Relaxed structures from a DFT study of an O vacancy near the interface of amorphous SiO2 on amorphous InGaZnO4 (model 2)

They can include metastable forms and reference structures, such as a clean host or a free molecule. Learned potentials proposed many of the starting structures, and made any amorphous part.

A periodic cell (Ga20In20O149Si35Zn20), relaxed in r2SCAN:
244
Lattice="11 0 0 0 11 0 0 0 26.7144" pbc="T T T"
O 1.282 7.025 0.028
In 8.365 5.655 0.064
In 10.985 9.082 0.056
O 6.738 1.346 0.215
O 3.475 9.121 0.159
Zn 10.779 3.036 0.335
O 7.343 3.817 0.524
Zn 8.576 0.973 0.571
O 6.742 6.847 0.732
O 6.845 9.43 0.91
O 9.726 10.564 0.971
Zn 5.731 10.959 1.003
Ga 2.459 10.581 1.176
Zn 2.704 7.651 1.311
O 9.839 7.78 1.274
O 9.472 2.321 1.679
Zn 2.269 2.66 1.66
Zn 0.003 6.202 1.657
O 3.99 6.309 1.714
O 1.395 9.192 1.829
O 4.129 0.038 1.884
O 0.85 4.137 1.859
O 9.1 5.348 2.073
O 1.577 0.938 2.196
In 8.59 9.154 2.287
Zn 10.554 0.761 2.479
In 7.965 3.489 2.645
In 5.775 6.683 2.604
O 1.413 6.785 2.926
O 3.417 3.372 2.972
In 2.896 5.338 3.264
O 6.605 2.079 3.379
O 7.494 7.69 3.442
O 8.912 10.832 3.504
O 6.823 5.125 3.646
Ga 4.497 10.246 3.554
Ga 1.49 8.53 3.659
O 3.433 8.755 3.721
In 0.151 3.678 3.767
Ga 8.637 6.085 3.785
O 6.315 10.229 3.751
Zn 4.777 2.435 3.959
Zn 1.881 0.867 4.289
O 0.131 1.706 4.267
Ga 7.312 0.702 4.427
O 9.239 4.135 4.393
O 4.479 6.315 4.429
O 3.826 0.672 4.51
O 0.854 10.027 4.609
O 9.952 6.946 4.671
Zn 10.047 0.105 5.148
O 1.573 4.684 5.082
Zn 6.89 8.715 5.11
Ga 5.781 5.17 5.31
O 4.572 3.694 5.539
O 1.751 7.793 5.547
Ga 3.684 7.766 5.459
O 8.61 1.38 5.617
O 5.011 9.063 5.929
Ga 2.788 3.649 6.131
O 6.637 6.766 6.145
O 8.297 9.624 6.105
O 6.163 0.994 6.235
In 0.208 6.364 6.178
O 2.369 1.833 6.297
In 9.063 3.272 6.392
O 7.064 4.244 6.393
In 4.277 0.133 6.527
Ga 1.063 9.506 6.462
O 10.972 0.008 6.924
O 3.936 6.742 7.034
O 9.542 5.298 7.203
Zn 7.855 0.414 7.28
Zn 6.177 2.716 7.265
Ga 7.735 5.82 7.324
O 2.674 9.907 7.251
Ga 0.888 1.509 7.419
O 10.9 3.046 7.419
Zn 5.552 7.784 7.473
O 10.864 8.359 7.479
Ga 9.039 8.861 7.572
O 2.836 4.145 7.888
O 8.058 2.29 8.118
O 1.058 6.109 8.203
Ga 2.961 5.981 8.364
O 8.198 7.43 8.364
O 4.403 0.638 8.595
Zn 10.974 4.521 8.69
O 8.363 10.148 8.785
Zn 3.334 2.529 8.864
O 5.408 3.077 8.994
O 5.408 8.766 9.041
O 1.664 1.451 9.092
O 7.174 5.268 9.066
Ga 0.649 7.836 9.242
In 3.524 9.729 9.167
O 2.562 7.769 9.559
Ga 8.592 2.71 9.808
O 4.156 5.773 9.811
Ga 8.702 6.184 9.815
Ga 5.641 4.661 9.915
Zn 9.824 10.588 10.019
O 0.489 9.589 10.051
O 9.952 1.52 10.175
O 9.472 4.393 10.171
O 10.321 7.071 10.248
In 7.035 8.961 10.279
In 5.272 1.353 10.423
Ga 0.685 2.004 10.52
O 3.692 2.662 10.84
O 1.034 3.823 10.838
O 7.344 2.161 11.095
Ga 3.688 7.095 11.132
O 3.486 10.604 11.058
O 7.872 7.137 11.179
O 6.092 10.632 11.307
O 8.728 9.747 11.523
Ga 2.733 3.925 11.659
O 5.898 4.75 11.749
In 1.566 10.124 11.748
Zn 10.569 4.688 11.914
O 5.295 7.871 11.863
O 0.91 1.112 12.1
O 2.976 5.695 12.239
In 9.655 7.955 12.247
O 2.704 8.277 12.287
In 7.637 0.407 12.431
Zn 6.918 3.397 12.664
In 4.405 9.656 12.745
In 6.682 6.425 12.767
O 10.772 6.309 12.863
Zn 1.46 7.054 13.172
O 0.304 9.066 13.31
O 2.603 3.418 13.431
O 6.188 1.838 13.483
O 8.079 4.744 13.523
O 10.342 3.47 13.605
O 8.996 0.735 13.845
O 8.161 7.587 13.835
O 2.444 10.502 13.803
In 0.953 2.109 13.887
O 5.611 10.472 14.191
In 3.471 5.084 14.259
O 5.286 6.22 14.419
Si 1.144 9.859 14.49
Si 9.173 4.105 14.567
Si 5.62 0.989 14.753
O 0.173 0.072 15.006
O 2.176 6.506 15.08
Si 9.531 10.993 15.142
O 4.162 1.531 15.23
O 8.959 9.51 15.338
O 8.293 3.037 15.42
Si 8.177 8.112 15.363
O 4.038 8.234 15.637
O 1.64 2.468 15.736
O 9.855 5.015 15.748
Si 5.308 7.229 15.723
O 6.616 8.13 15.829
O 1.45 8.921 15.764
O 6.604 1.152 16.047
Si 3.168 2.407 16.133
Si 2.528 7.765 16.058
O 3.881 3.979 16.153
O 9.199 0.802 16.492
Si 7.99 1.867 16.485
O 8.909 7.253 16.504
O 5.093 6.21 16.968
Si 9.402 5.836 17.074
Si 4.646 4.731 17.43
O 2.543 7.492 17.638
O 3.176 1.942 17.669
O 5.91 3.876 17.873
O 8.211 5.088 17.879
O 7.988 2.436 17.996
O 10.556 6.13 18.173
O 0.763 0.749 18.403
Si 7.403 3.842 18.505
O 3.621 4.806 18.652
Si 2.031 1.742 18.784
Si 2.58 7.879 19.207
O 1.397 3.144 19.278
O 9.877 9.747 19.259
O 2.998 9.415 19.472
Si 10.866 0.025 19.56
Si 10.856 6.506 19.728
O 1.138 7.481 19.797
O 2.908 1.045 19.96
O 3.659 7.006 20.019
O 7.395 3.877 20.116
Si 3.79 5.412 20.154
O 9.942 1.112 20.353
O 9.692 7.397 20.444
O 0.116 5.103 20.523
Si 2.567 10.574 20.529
Si 9.297 8.962 20.605
O 0.969 10.482 20.63
Si 1.255 3.949 20.675
O 5.242 5.169 20.74
O 2.645 4.71 21.041
O 7.704 9.03 20.963
Si 6.515 4.426 21.363
Si 9.406 0.565 21.792
O 1.008 2.824 21.814
O 9.83 9.953 21.837
O 7.783 0.523 21.885
O 3.192 10.46 21.987
O 7.343 5.486 22.225
Si 7.25 9.999 22.217
O 5.963 3.207 22.265
O 5.658 9.869 22.312
O 10.048 1.484 22.952
Si 4.407 10.597 23.019
Si 0.466 2.235 23.211
O 4.864 1.1 23.372
O 9.596 4.976 23.426
O 8.809 7.394 23.353
Si 8.241 5.876 23.508
Si 5.36 2.606 23.618
O 7.851 9.723 23.707
O 1.35 1.236 24.14
O 4.038 3.403 24.177
O 0.441 3.474 24.234
O 0.881 6.019 24.365
Si 8.878 8.65 24.374
O 3.909 9.9 24.377
Si 10.74 4.878 24.536
O 6.495 2.727 24.782
O 10.327 9.135 24.824
O 7.511 5.62 24.899
O 3.13 7.383 24.883
Si 3.973 8.673 25.411
Si 2.024 6.348 25.464
O 5.543 8.284 25.518
Si 3.545 3.557 25.708
Si 1.198 1.416 25.788
O 8.161 8.161 25.769
O 2.754 4.942 25.902
O 10.214 4.792 26.09
O 2.594 2.314 26.264
O 1.435 10.896 26.35
Si 6.358 2.866 26.397
Si 6.758 8.199 26.551
O 4.829 3.353 26.691

A periodic cell (Ga20In20O149Si35Zn20), relaxed in r2SCAN:
244
Lattice="11 0 0 0 11 0 0 0 26.7144" pbc="T T T"
In 8.423 5.683 0.078
O 3.498 9.111 0.142
In 10.974 9.072 0.056
O 6.751 1.393 0.19
Zn 10.855 3.114 0.365
Zn 8.611 1.033 0.531
O 7.368 3.84 0.515
O 6.751 6.839 0.747
O 6.791 9.427 0.894
Zn 5.708 10.985 0.87
O 9.709 10.587 0.959
Zn 2.651 7.607 1.246
Ga 2.481 10.563 1.154
O 9.758 7.851 1.319
O 9.515 2.351 1.678
Zn 2.345 2.593 1.696
O 3.96 6.29 1.675
O 4.156 0.051 1.848
O 1.402 9.199 1.829
O 0.982 4.072 1.957
O 9.067 5.35 2.107
O 1.611 0.897 2.224
Zn 10.73 6.5 2.27
In 8.488 9.213 2.294
Zn 10.581 0.748 2.449
In 7.948 3.455 2.617
In 5.727 6.66 2.591
O 3.538 3.346 2.946
O 1.48 6.84 2.925
In 2.842 5.261 3.164
O 6.629 2.047 3.397
O 7.456 7.659 3.465
Ga 4.542 10.268 3.508
O 8.928 10.842 3.513
O 6.766 5.084 3.646
Ga 1.59 8.591 3.652
O 3.502 8.764 3.718
In 0.096 3.642 3.765
Ga 8.501 6.018 3.837
O 6.351 10.203 3.761
Zn 4.819 2.412 4.003
Zn 1.9 0.87 4.305
O 0.126 1.674 4.266
Ga 7.344 0.68 4.441
O 9.174 4.072 4.392
O 4.436 6.264 4.406
O 10.069 6.76 4.43
O 3.857 0.651 4.514
O 0.894 10.031 4.627
Zn 10.077 0.102 5.147
O 1.552 4.662 5.071
Zn 6.87 8.694 5.127
Ga 5.732 5.147 5.323
Ga 3.702 7.72 5.447
O 1.774 7.789 5.541
O 4.566 3.653 5.59
O 8.625 1.341 5.655
O 5.017 9.02 5.959
Ga 2.765 3.634 6.128
In 0.237 6.341 6.119
O 6.636 6.736 6.13
O 8.313 9.572 6.088
O 6.175 0.965 6.242
O 2.341 1.819 6.275
In 9.042 3.249 6.398
O 7.048 4.227 6.396
In 4.299 0.084 6.524
Ga 1.075 9.494 6.47
O 10.971 10.983 6.94
O 3.957 6.684 7.023
O 9.546 5.313 7.119
Zn 7.86 0.398 7.297
Zn 6.153 2.697 7.26
Ga 7.73 5.795 7.32
O 2.681 9.893 7.263
Ga 0.878 1.496 7.418
O 10.879 3.03 7.425
O 10.861 8.327 7.446
Zn 5.551 7.748 7.488
Ga 9.04 8.841 7.573
O 2.804 4.121 7.892
O 8.042 2.282 8.127
O 1.058 6.102 8.179
Ga 2.961 5.958 8.36
O 8.196 7.405 8.354
O 4.411 0.623 8.59
Zn 10.982 4.519 8.666
O 8.364 10.129 8.781
Zn 3.334 2.512 8.862
O 5.398 3.068 8.993
O 5.409 8.742 9.049
O 1.662 1.44 9.087
O 7.182 5.247 9.065
Ga 0.651 7.819 9.223
In 3.528 9.716 9.172
O 2.564 7.749 9.546
Ga 8.596 2.704 9.807
O 4.158 5.758 9.807
Ga 8.703 6.178 9.814
Ga 5.644 4.647 9.915
O 0.494 9.576 10.031
Zn 9.828 10.577 10.013
O 9.486 4.389 10.149
O 9.954 1.51 10.171
O 10.321 7.067 10.236
In 7.029 8.953 10.291
In 5.275 1.347 10.42
Ga 0.687 1.996 10.518
O 3.689 2.644 10.841
O 1.04 3.813 10.84
O 7.348 2.159 11.096
Ga 3.691 7.083 11.127
O 3.487 10.593 11.059
O 7.874 7.129 11.177
O 6.094 10.628 11.307
O 8.729 9.742 11.518
Ga 2.739 3.914 11.659
O 5.901 4.744 11.747
In 1.563 10.114 11.737
Zn 10.578 4.681 11.906
O 5.297 7.866 11.864
O 0.91 1.101 12.096
O 2.982 5.685 12.238
In 9.657 7.95 12.243
O 2.702 8.266 12.277
In 7.638 0.404 12.432
Zn 6.922 3.393 12.666
In 6.685 6.418 12.768
In 4.398 9.648 12.752
O 10.775 6.304 12.853
Zn 1.465 7.042 13.169
O 0.303 9.063 13.3
O 2.607 3.41 13.431
O 6.189 1.835 13.483
O 8.085 4.742 13.518
O 10.347 3.47 13.602
O 9.002 0.738 13.839
O 8.164 7.585 13.831
O 2.447 10.49 13.796
In 0.955 2.104 13.884
O 5.617 10.469 14.188
In 3.474 5.075 14.261
O 5.288 6.213 14.415
Si 1.143 9.853 14.481
Si 9.179 4.105 14.564
Si 5.623 0.986 14.754
O 0.176 0.068 14.999
O 2.178 6.5 15.078
Si 9.533 10.995 15.138
O 4.165 1.522 15.233
O 8.955 9.514 15.33
O 8.297 3.039 15.417
Si 8.177 8.113 15.359
O 4.038 8.231 15.624
O 1.644 2.46 15.733
O 9.858 5.02 15.743
Si 5.308 7.226 15.717
O 6.616 8.128 15.823
O 1.446 8.913 15.754
O 6.61 1.152 16.046
Si 3.17 2.4 16.135
Si 2.529 7.762 16.053
O 3.885 3.972 16.152
O 9.205 0.806 16.488
Si 7.995 1.87 16.485
O 8.912 7.257 16.499
O 5.09 6.209 16.962
Si 9.404 5.84 17.07
Si 4.646 4.731 17.429
O 2.547 7.504 17.634
O 3.177 1.937 17.672
O 5.912 3.878 17.875
O 8.21 5.092 17.869
O 7.991 2.442 17.995
O 10.554 6.133 18.173
O 0.763 0.752 18.407
Si 7.406 3.848 18.505
O 3.619 4.811 18.647
Si 2.031 1.744 18.788
Si 2.577 7.891 19.205
O 1.402 3.152 19.273
O 9.874 9.753 19.262
O 2.999 9.424 19.476
Si 10.866 0.028 19.563
Si 10.855 6.513 19.728
O 1.131 7.496 19.787
O 2.906 1.05 19.968
O 3.651 7.014 20.015
O 7.404 3.896 20.116
Si 3.793 5.421 20.148
O 9.948 1.115 20.361
O 9.688 7.401 20.443
O 0.128 5.112 20.521
Si 2.564 10.579 20.538
Si 9.295 8.967 20.609
O 0.967 10.48 20.632
Si 1.264 3.954 20.674
O 5.255 5.198 20.717
O 2.657 4.71 21.039
O 7.702 9.044 20.964
Si 6.516 4.448 21.358
Si 9.422 0.568 21.804
O 1.018 2.823 21.806
O 9.831 9.951 21.844
O 7.799 0.537 21.9
O 3.178 10.466 22.002
O 5.942 3.23 22.245
O 7.332 5.5 22.24
Si 7.247 10.018 22.214
O 5.652 9.922 22.288
O 10.075 1.478 22.962
Si 4.405 10.634 23.017
Si 0.488 2.242 23.212
O 4.833 1.146 23.363
O 9.588 4.968 23.415
O 8.814 7.397 23.364
Si 8.242 5.88 23.518
Si 5.338 2.65 23.607
O 7.822 9.717 23.709
O 1.383 1.259 24.148
O 0.46 3.49 24.221
O 4.03 3.464 24.17
O 0.868 6.04 24.308
Si 8.865 8.661 24.379
O 3.956 9.939 24.392
Si 10.744 4.887 24.518
O 6.486 2.764 24.76
O 3.147 7.41 24.793
O 10.301 9.174 24.829
O 7.531 5.631 24.921
Si 2.005 6.42 25.396
Si 3.985 8.674 25.383
O 5.547 8.248 25.495
Si 3.542 3.632 25.704
Si 1.233 1.453 25.796
O 8.16 8.164 25.781
O 2.725 5.009 25.884
O 10.23 4.795 26.071
O 2.631 2.356 26.266
Si 6.363 2.919 26.373
O 1.456 10.928 26.353
Si 6.746 8.178 26.546
O 1.274 7.184 26.617
O 4.846 3.441 26.67

A periodic cell (Ga20In20O149Si35Zn20, charge +2), relaxed in r2SCAN:
244
Lattice="11 0 0 0 11 0 0 0 26.7144" pbc="T T T"
In 8.366 5.735 0.122
In 10.822 8.9 0.085
O 6.794 1.336 0.213
O 7.438 3.785 0.539
Zn 8.625 0.957 0.564
O 6.637 6.784 0.747
O 6.728 9.39 0.819
Zn 5.665 10.979 0.844
O 9.696 10.504 0.991
Ga 2.339 10.639 1.004
Zn 10.505 3.865 1.229
Zn 2.551 7.641 1.169
O 9.552 7.736 1.3
O 9.494 2.288 1.706
O 3.871 6.406 1.726
O 1.284 9.242 1.71
O 4.064 10.992 1.742
Zn 2.337 2.566 2.018
O 9.111 5.232 2.106
O 1.544 0.899 2.179
In 8.341 9.213 2.314
O 1.021 4.078 2.36
Zn 10.536 0.719 2.51
Zn 10.59 6.662 2.499
In 5.666 6.645 2.623
In 7.866 3.367 2.668
O 3.667 3.488 2.902
O 1.413 6.927 2.891
In 2.782 5.342 3.218
O 6.553 1.985 3.414
Ga 4.486 10.29 3.44
O 7.432 7.598 3.468
O 8.862 10.835 3.514
Ga 1.572 8.642 3.623
O 6.718 5.043 3.653
O 3.447 8.8 3.714
O 6.303 10.167 3.703
Ga 8.437 5.917 3.912
Zn 4.779 2.442 4.061
In 0.118 3.624 4.215
O 0.097 1.615 4.289
Zn 1.858 0.82 4.399
O 9.099 4.023 4.424
O 4.403 6.283 4.428
Ga 7.279 0.647 4.492
O 3.821 0.662 4.484
O 10.015 6.692 4.456
O 0.837 10.031 4.603
Zn 6.839 8.662 5.137
Zn 9.978 0.037 5.192
O 1.598 4.754 5.191
Ga 5.677 5.161 5.369
Ga 3.656 7.742 5.472
O 1.731 7.805 5.536
O 4.534 3.656 5.643
O 8.587 1.345 5.678
O 4.997 9.014 5.953
O 8.319 9.552 6.047
O 6.607 6.739 6.124
O 6.151 0.951 6.227
Ga 2.768 3.666 6.238
In 0.181 6.401 6.224
O 2.292 1.856 6.253
O 6.984 4.231 6.426
In 4.291 0.057 6.519
In 8.953 3.253 6.491
Ga 1.049 9.49 6.474
O 10.959 10.981 6.929
O 3.931 6.666 7.018
O 9.488 5.328 7.076
O 2.666 9.888 7.242
Zn 7.831 0.416 7.344
Zn 6.095 2.693 7.294
Ga 7.693 5.812 7.341
Ga 0.841 1.502 7.42
O 10.886 3.076 7.356
O 10.824 8.33 7.443
Zn 5.516 7.743 7.509
Ga 8.993 8.845 7.583
O 2.755 4.138 7.991
O 7.99 2.282 8.166
O 1.027 6.107 8.22
Ga 2.942 6.007 8.404
O 8.155 7.409 8.359
O 4.394 0.637 8.574
Zn 0.112 4.442 8.773
O 8.336 10.138 8.772
Zn 3.316 2.499 8.908
O 5.361 3.074 9.023
O 5.388 8.772 9.04
O 1.634 1.445 9.073
O 7.182 5.226 9.075
In 3.502 9.734 9.178
Ga 0.631 7.837 9.254
O 2.547 7.757 9.53
Ga 8.576 2.707 9.848
O 4.191 5.811 9.8
Ga 8.698 6.167 9.822
Ga 5.638 4.656 9.935
O 0.481 9.597 10.025
Zn 9.786 10.57 10.039
O 9.949 1.509 10.128
O 9.488 4.381 10.144
O 10.287 7.095 10.235
In 6.973 8.923 10.344
In 5.251 1.341 10.449
Ga 0.674 1.975 10.531
O 1.028 3.817 10.779
O 3.651 2.618 10.872
O 7.327 2.146 11.113
Ga 3.708 7.092 11.145
O 3.469 10.608 11.057
O 7.856 7.105 11.183
O 6.063 10.626 11.327
O 8.692 9.731 11.523
Ga 2.717 3.918 11.663
In 1.549 10.115 11.743
O 5.873 4.739 11.764
Zn 10.562 4.666 11.913
O 5.31 7.886 11.871
O 0.897 1.101 12.106
O 2.982 5.686 12.223
In 9.639 7.945 12.253
O 2.703 8.272 12.261
In 7.593 0.386 12.476
Zn 6.902 3.388 12.679
O 10.775 6.301 12.825
In 6.683 6.403 12.788
In 4.377 9.663 12.775
Zn 1.456 7.05 13.161
O 0.31 9.055 13.302
O 2.568 3.43 13.433
O 6.165 1.844 13.498
O 8.088 4.729 13.493
O 10.343 3.444 13.564
O 9.004 0.735 13.828
O 8.16 7.575 13.831
O 2.451 10.488 13.794
In 0.953 2.095 13.908
O 5.603 10.489 14.202
In 3.467 5.085 14.259
O 5.29 6.212 14.431
Si 9.184 4.09 14.533
Si 1.147 9.852 14.485
Si 5.612 1.003 14.781
O 0.183 0.075 14.983
O 2.168 6.519 15.047
Si 9.539 10.991 15.125
O 4.168 1.563 15.281
O 8.969 9.507 15.309
O 8.319 3.033 15.411
Si 8.182 8.113 15.356
O 4.037 8.247 15.593
O 9.889 5.027 15.672
Si 5.308 7.246 15.719
O 1.641 2.471 15.754
O 6.623 8.14 15.821
O 1.448 8.925 15.768
Si 2.533 7.767 16.032
O 6.625 1.15 16.052
Si 3.164 2.45 16.164
O 3.845 4.036 16.182
O 9.22 0.793 16.48
Si 8.014 1.862 16.478
O 8.927 7.254 16.487
Si 9.473 5.839 17.009
O 5.071 6.262 16.986
Si 4.692 4.76 17.429
O 2.576 7.463 17.606
O 3.185 2.048 17.719
O 6.01 3.912 17.689
O 8.333 5.083 17.873
O 8.032 2.432 17.989
O 10.687 6.134 18.046
O 0.781 0.853 18.39
Si 7.45 3.861 18.431
Si 2.053 1.813 18.83
O 3.815 4.767 18.768
O 9.907 9.795 19.11
Si 2.613 7.903 19.159
O 1.413 3.175 19.42
O 3.029 9.448 19.387
Si 10.889 0.055 19.488
Si 10.893 6.564 19.597
O 1.147 7.566 19.741
O 2.923 1.074 19.984
O 7.33 3.928 20.031
O 3.683 7.047 20.003
Si 3.887 5.473 20.232
O 9.636 7.392 20.212
O 9.948 1.068 20.371
Si 9.279 8.952 20.388
O 0.141 5.224 20.485
Si 2.587 10.572 20.469
O 0.984 10.493 20.562
Si 1.275 4.106 20.724
O 7.682 9.08 20.724
O 5.303 5.313 20.956
O 2.691 4.798 21.093
Si 6.587 4.433 21.364
O 9.856 9.782 21.707
Si 9.491 0.39 21.775
O 3.199 10.418 21.931
O 7.895 0.411 22.029
O 0.864 3.168 22.005
Si 7.264 9.887 22.093
O 6.052 3.17 22.216
O 5.674 9.935 22.193
O 7.603 5.3 22.254
Si 4.432 10.646 22.921
O 10.295 1.161 22.952
Si 0.574 2.088 23.108
O 4.832 1.159 23.319
O 9.161 7.015 23.544
O 7.802 9.259 23.485
Si 5.435 2.625 23.579
O 9.726 4.478 23.618
Si 8.454 5.547 23.595
O 1.866 1.303 23.734
O 4.201 3.553 24.154
Si 8.86 8.394 24.341
O 3.994 9.963 24.31
O 1.069 5.433 24.409
O 2.95 7.479 24.607
O 0.359 2.806 24.697
O 6.572 2.658 24.755
Si 10.833 4.46 24.768
O 7.629 5.374 24.947
O 10.188 9.101 24.875
Si 1.646 1.636 25.314
Si 3.83 8.69 25.264
Si 2.05 6.344 25.353
O 5.336 8.156 25.562
Si 3.747 3.796 25.684
O 8.002 7.982 25.699
O 3.113 5.237 25.946
O 2.586 2.68 26.102
O 1.363 0.382 26.218
O 10.264 4.698 26.249
Si 6.462 2.861 26.365
O 1.198 7.07 26.521
Si 6.612 8.108 26.518
O 4.946 3.37 26.679
O 3.184 9.187 26.658

A periodic cell (Ga20In20O149Si35Zn20), relaxed in r2SCAN:
244
Lattice="11 0 0 0 11 0 0 0 26.7144" pbc="T T T"
O 4.614 3.442 0.007
In 10.99 9.077 0.089
O 3.562 9.025 0.154
O 6.641 1.64 0.503
O 7.14 4.057 0.546
O 6.631 6.924 0.7
O 6.796 9.5 0.827
Zn 5.8 0.107 0.931
Zn 10.571 4.098 0.957
O 9.83 10.662 0.955
Ga 2.55 10.526 1.138
Zn 2.644 7.553 1.213
O 9.714 7.945 1.365
O 9.648 2.47 1.575
Zn 2.326 2.579 1.713
O 3.931 6.234 1.694
O 1.469 9.178 1.825
O 4.197 10.986 1.866
O 9.137 5.326 1.964
O 1.615 0.872 2.163
O 1.071 4.138 2.15
In 8.435 9.346 2.235
In 7.873 3.275 2.434
Zn 10.533 0.783 2.498
Zn 10.662 6.747 2.456
In 5.713 6.636 2.575
O 3.472 3.29 3.049
O 1.486 6.861 2.957
In 2.832 5.25 3.199
O 7.482 7.596 3.405
O 6.631 2.034 3.511
Ga 4.599 10.226 3.512
O 8.943 10.888 3.523
O 6.754 5.017 3.576
Ga 1.667 8.607 3.648
O 3.563 8.722 3.741
Ga 8.485 5.879 3.752
O 6.413 10.163 3.753
In 0.13 3.63 3.944
Zn 4.811 2.376 4.028
Zn 1.94 0.842 4.257
O 0.16 1.636 4.271
O 9.128 3.982 4.296
O 4.449 6.222 4.422
O 10.046 6.627 4.419
O 3.885 0.595 4.53
Ga 7.364 0.652 4.5
O 0.936 10.018 4.628
O 1.578 4.681 5.146
Zn 6.936 8.612 5.088
Zn 10.089 0.033 5.17
Ga 5.768 5.108 5.286
Ga 3.738 7.692 5.464
O 4.608 3.619 5.64
O 1.8 7.777 5.558
O 8.666 1.293 5.711
O 5.07 8.99 5.957
O 8.384 9.519 6.031
In 0.255 6.351 6.137
O 6.653 6.707 6.107
Ga 2.805 3.619 6.158
O 6.207 0.929 6.267
O 2.357 1.812 6.269
In 9.024 3.23 6.376
O 7.073 4.211 6.38
In 4.338 0.034 6.534
Ga 1.115 9.472 6.473
O 0.006 10.95 6.949
O 3.973 6.676 7.049
O 9.562 5.292 7.091
Zn 6.132 2.7 7.245
Zn 7.878 0.413 7.348
Ga 7.749 5.783 7.303
O 2.717 9.862 7.272
Ga 0.89 1.483 7.399
O 10.881 3.014 7.381
O 10.88 8.304 7.44
Zn 5.585 7.728 7.485
Ga 9.058 8.827 7.554
O 2.81 4.109 7.919
O 8.03 2.297 8.138
O 1.061 6.086 8.202
O 8.215 7.389 8.333
Ga 2.965 5.948 8.375
O 4.419 0.613 8.597
Zn 10.977 4.494 8.639
O 8.372 10.11 8.762
Zn 3.333 2.488 8.87
O 5.399 3.065 8.994
O 7.183 5.246 9.049
O 5.424 8.732 9.042
O 1.653 1.435 9.081
Ga 0.653 7.805 9.231
In 3.545 9.7 9.186
O 2.564 7.741 9.562
Ga 8.591 2.707 9.815
O 4.16 5.752 9.821
Ga 8.7 6.175 9.809
Ga 5.649 4.648 9.907
O 0.486 9.566 10.026
Zn 9.823 10.57 10.01
O 9.488 4.387 10.141
O 9.947 1.504 10.156
O 10.313 7.068 10.242
In 7.023 8.95 10.3
In 5.288 1.352 10.418
Ga 0.68 1.986 10.514
O 3.686 2.625 10.847
O 1.034 3.798 10.848
O 7.35 2.154 11.108
Ga 3.681 7.074 11.139
O 3.474 10.575 11.066
O 7.863 7.122 11.17
O 6.082 10.625 11.305
O 8.716 9.74 11.512
Ga 2.735 3.898 11.659
O 5.909 4.737 11.739
In 1.549 10.104 11.732
Zn 10.574 4.672 11.908
O 5.284 7.865 11.869
O 0.891 1.091 12.095
O 2.969 5.671 12.239
In 9.646 7.946 12.24
O 2.686 8.252 12.292
In 7.615 0.393 12.444
Zn 6.914 3.389 12.678
In 6.675 6.412 12.766
In 4.373 9.638 12.765
O 10.756 6.295 12.857
Zn 1.448 7.025 13.168
O 0.278 9.069 13.285
O 2.602 3.394 13.431
O 6.163 1.84 13.489
O 8.069 4.735 13.539
O 10.332 3.461 13.61
O 8.147 7.588 13.822
O 2.424 10.488 13.797
O 8.966 0.709 13.86
In 0.946 2.094 13.884
O 5.593 10.475 14.185
In 3.458 5.065 14.261
O 5.269 6.21 14.405
Si 1.117 9.849 14.474
Si 9.166 4.093 14.579
Si 5.598 0.988 14.759
O 0.156 0.064 15.002
O 2.152 6.482 15.078
Si 9.515 10.973 15.155
O 4.145 1.523 15.257
O 8.292 3.022 15.433
Si 8.144 8.103 15.355
O 8.966 9.48 15.355
O 4.002 8.23 15.59
O 1.625 2.464 15.734
Si 5.28 7.236 15.695
O 1.407 8.896 15.738
O 9.841 5.008 15.761
O 6.574 8.16 15.783
O 6.591 1.139 16.046
Si 2.5 7.755 16.038
Si 3.148 2.411 16.148
O 3.865 3.983 16.154
O 9.181 0.781 16.504
Si 7.975 1.85 16.494
O 8.807 7.208 16.506
O 5.075 6.227 16.949
Si 9.375 5.824 17.086
Si 4.635 4.749 17.424
O 2.535 7.516 17.62
O 3.144 1.977 17.693
O 5.905 3.895 17.849
O 8.24 5.044 17.939
O 7.951 2.406 18.008
O 10.541 6.193 18.148
O 0.723 0.811 18.42
Si 7.378 3.814 18.527
O 3.614 4.839 18.646
Si 1.996 1.792 18.81
Si 2.562 7.933 19.183
O 1.371 3.199 19.299
O 9.825 9.813 19.262
O 2.976 9.472 19.435
Si 10.833 0.073 19.573
Si 10.831 6.578 19.704
O 1.113 7.552 19.768
O 2.864 1.092 19.991
O 3.64 7.061 19.995
O 7.311 3.816 20.135
Si 3.775 5.469 20.141
O 9.928 1.158 20.392
O 9.661 7.455 20.419
O 0.09 5.182 20.504
Si 2.539 10.602 20.524
Si 9.261 9.014 20.607
O 0.941 10.497 20.618
Si 1.227 4.036 20.678
O 5.228 5.23 20.723
O 2.624 4.785 21.032
O 7.673 9.08 20.98
Si 6.476 4.462 21.37
Si 9.401 0.594 21.829
O 9.814 9.98 21.848
O 7.78 0.557 21.946
O 0.948 2.962 21.851
O 3.169 10.449 21.974
O 7.376 5.54 22.133
Si 7.228 10.034 22.25
O 5.637 9.941 22.34
O 5.885 3.331 22.355
O 10.062 1.498 22.986
Si 4.365 10.657 23.021
Si 0.46 2.289 23.222
O 4.772 1.182 23.33
O 9.576 4.941 23.382
Si 8.243 5.883 23.449
O 8.864 7.389 23.362
Si 5.233 2.683 23.668
O 7.825 9.697 23.726
O 1.455 1.265 24.009
O 3.871 3.438 24.196
O 0.859 6.035 24.233
O 0.377 3.446 24.348
Si 8.877 8.647 24.386
O 3.885 9.977 24.395
Si 10.721 4.906 24.498
O 7.454 5.619 24.803
O 3.141 7.42 24.751
O 6.316 2.773 24.875
O 10.294 9.183 24.86
Si 1.965 6.464 25.34
O 5.567 8.325 25.38
Si 3.982 8.687 25.354
Si 1.218 1.259 25.643
Si 3.353 3.636 25.716
O 8.15 8.106 25.775
O 2.612 5.052 25.892
O 10.155 5.01 26.032
O 1.664 10.812 26.237
O 2.319 2.433 26.27
Si 6.184 2.985 26.489
Si 6.705 8.257 26.497
O 1.242 7.231 26.564
Zn 10.1 1.312 26.683
In 8.255 5.786 26.696
